Relaxed surfaces of Rh3S8 (R-3)

Miller indices refer to the conventional cell with roughly a = 8.1 Å, c = 9.8 Å. A slab's termination, or an adsorbate's site, needn't be the most stable one. Unless it was free, the lattice is the bulk crystal's, which may come from another functional.

A (02-21) slab (9 Rh and 24 S atoms), relaxed in RPBE with the first 14 atoms held:
33
Lattice="8.1158 0 0 -3.9797 7.0731 0 0 0 24.3127" pbc="T T F"
S 6.027 0.208 10.51
S 2.852 1.685 10.463
S -0.897 5.271 10.463
S 1.128 0.733 11.21
S 6.069 2.211 11.163
S 0.897 4.221 11.209
S 4.066 4.775 11.889
Rh -0.039 2.396 12.506
Rh -2.029 5.932 12.506
Rh 2.029 5.932 12.506
S 3.972 0.017 13.123
S 7.14 0.571 13.803
S 1.969 2.581 13.849
S -1.206 4.058 13.802
S -1.008 4.698 7.328
S -1.543 6.72 7.473
S 4.619 2.1 8.045
S 1.056 5.305 7.952
S 0.05 2.392 8.511
Rh 4.007 0.029 9.225
Rh -1.93 3.528 9.234
Rh 1.928 3.544 9.286
S 4.067 4.723 9.773
S 5.149 3.135 14.458
S 2.057 4.58 14.55
S -3.1 6.557 14.543
S 3.995 0.077 15.206
Rh 2.016 1.144 15.706
Rh 5.886 1.302 15.671
Rh 4.09 4.789 15.696
S -0.069 1.489 16.906
S 3.731 2.58 16.878
S 3.066 6.718 17.075

A (02-21) slab (9 Rh and 24 S atoms), relaxed in RPBE with the first 16 atoms held:
33
Lattice="8.1158 0 0 -3.9797 7.0731 0 0 0 24.3127" pbc="T T F"
S -1.008 4.698 6.078
S -1.543 6.72 6.223
S 1.056 5.305 6.702
S 4.619 2.1 6.795
S 0.05 2.392 7.261
Rh 4.007 0.029 7.975
Rh -1.93 3.528 7.984
Rh 1.928 3.544 8.036
S 4.067 4.723 8.523
S 2.852 1.685 9.213
S -0.897 5.271 9.213
S 6.027 0.208 9.26
S 6.069 2.211 9.913
S 1.128 0.733 9.96
S 0.897 4.221 9.959
S 4.066 4.775 10.639
Rh -2.015 5.922 11.232
Rh -0.034 2.406 11.255
Rh 2.038 5.925 11.252
S 0.002 7.042 11.797
S 7.148 0.579 12.515
S -1.169 4.076 12.521
S 1.909 2.581 12.667
S 5.175 3.148 13.179
S 2.052 4.59 13.323
S -3.094 6.544 13.279
S 4 0.077 13.896
Rh 5.889 1.3 14.381
Rh 4.103 4.781 14.43
Rh 2.017 1.114 14.456
S 3.772 2.548 15.61
S -0.076 1.46 15.651
S 3.048 6.7 15.8

A (02-21) slab (9 Rh and 24 S atoms), relaxed in RPBE with the first 17 atoms held:
33
Lattice="8.1158 0 0 -3.9797 7.0731 0 0 0 24.3127" pbc="T T F"
S 3.066 6.718 5.988
S -0.069 1.489 6.157
S 3.731 2.58 6.185
Rh 2.016 1.144 7.357
Rh 5.886 1.302 7.391
Rh 4.09 4.789 7.367
S 3.995 0.077 7.857
S 2.057 4.58 8.513
S -3.1 6.557 8.52
S 5.149 3.135 8.605
S 1.969 2.581 9.213
S 7.14 0.571 9.26
S -1.206 4.058 9.26
S 3.972 0.017 9.94
Rh -0.039 2.396 10.557
Rh -2.029 5.932 10.557
Rh 2.029 5.932 10.557
S 4.065 4.822 11.226
S 6.034 2.198 11.826
S 0.89 4.224 11.829
S 1.104 0.731 11.852
S 5.986 0.222 12.542
S 2.835 1.693 12.58
S -0.913 5.267 12.553
S 4.056 4.744 13.328
Rh 3.977 0.031 13.811
Rh -1.953 3.524 13.785
Rh 1.911 3.547 13.757
S 0.027 2.383 14.5
S 4.597 2.1 14.987
S 1.022 5.302 15.089
S -1.576 6.702 15.558
S -1.037 4.68 15.694

A (02-21) slab with O added as an adsorbate (1 O, 9 Rh and 24 S atoms), relaxed in RPBE with the first 17 atoms held:
34
Lattice="8.1158 0 0 -3.9797 7.0731 0 0 0 24.3127" pbc="T T F"
S 3.066 6.718 5.988
S -0.069 1.489 6.157
S 3.731 2.58 6.185
Rh 2.016 1.144 7.357
Rh 5.886 1.302 7.391
Rh 4.09 4.789 7.367
S 3.995 0.077 7.857
S 2.057 4.58 8.513
S -3.1 6.557 8.52
S 5.149 3.135 8.605
S 1.969 2.581 9.213
S 7.14 0.571 9.26
S -1.206 4.058 9.26
S 3.972 0.017 9.94
Rh -0.039 2.396 10.557
Rh -2.029 5.932 10.557
Rh 2.029 5.932 10.557
S 4.065 4.808 11.203
S 6.036 2.196 11.837
S 0.878 4.228 11.847
S 1.098 0.721 11.862
S 2.834 1.698 12.544
S -0.91 5.264 12.54
S 5.995 0.227 12.551
S 4.071 4.761 13.301
Rh 3.989 0.077 13.84
Rh -1.976 3.522 13.797
Rh 1.961 3.537 13.778
S 0.02 2.404 14.555
S 4.646 2.045 15.104
S 1.008 5.325 15.105
O 3.285 2.818 15.369
S -1.601 6.717 15.551
S -1.033 4.693 15.69

A (02-21) slab with O added as an adsorbate (1 O, 9 Rh and 24 S atoms), relaxed in RPBE with the first 16 atoms held:
34
Lattice="8.1158 0 0 -3.9797 7.0731 0 0 0 24.3127" pbc="T T F"
S -1.008 4.698 6.078
S -1.543 6.72 6.223
S 1.056 5.305 6.702
S 4.619 2.1 6.795
S 0.05 2.392 7.261
Rh 4.007 0.029 7.975
Rh -1.93 3.528 7.984
Rh 1.928 3.544 8.036
S 4.067 4.723 8.523
S 2.852 1.685 9.213
S -0.897 5.271 9.213
S 6.027 0.208 9.26
S 6.069 2.211 9.913
S 1.128 0.733 9.96
S 0.897 4.221 9.959
S 4.066 4.775 10.639
Rh -2.015 5.92 11.235
Rh -0.036 2.411 11.255
Rh 2.036 5.926 11.253
S 0.001 7.06 11.811
S 7.165 0.562 12.522
S -1.173 4.077 12.539
S 1.9 2.597 12.647
S 5.203 3.102 13.203
S 2.007 4.598 13.297
S -3.083 6.534 13.265
S 4.003 0.105 13.91
Rh 5.975 1.241 14.424
Rh 4.035 4.732 14.445
Rh 2.025 1.182 14.481
S -0.037 1.385 15.669
S 3.395 2.768 15.733
S 3.096 6.605 15.795
O 4.789 2.041 16.023

A (02-21) slab with O added as an adsorbate (1 O, 9 Rh and 24 S atoms), relaxed in RPBE with the first 17 atoms held:
34
Lattice="8.1158 0 0 -3.9797 7.0731 0 0 0 24.3127" pbc="T T F"
S 3.066 6.718 5.988
S -0.069 1.489 6.157
S 3.731 2.58 6.185
Rh 2.016 1.144 7.357
Rh 5.886 1.302 7.391
Rh 4.09 4.789 7.367
S 3.995 0.077 7.857
S 2.057 4.58 8.513
S -3.1 6.557 8.52
S 5.149 3.135 8.605
S 1.969 2.581 9.213
S 7.14 0.571 9.26
S -1.206 4.058 9.26
S 3.972 0.017 9.94
Rh -0.039 2.396 10.557
Rh -2.029 5.932 10.557
Rh 2.029 5.932 10.557
S 4.06 4.805 11.22
S 1.079 0.727 11.815
S 0.903 4.245 11.825
S 6.029 2.192 11.863
S 2.829 1.657 12.464
S 5.972 0.218 12.584
S -0.929 5.313 12.59
S 4.086 4.635 13.348
Rh -1.904 3.538 13.705
Rh 3.847 0.018 13.817
Rh 2.038 3.411 13.766
S -0.054 2.503 14.623
S 1.054 5.362 15.169
S 3.416 2.089 15.38
S 2.193 0.304 15.482
S -0.539 4.116 15.853
O -1.501 6.566 16.715
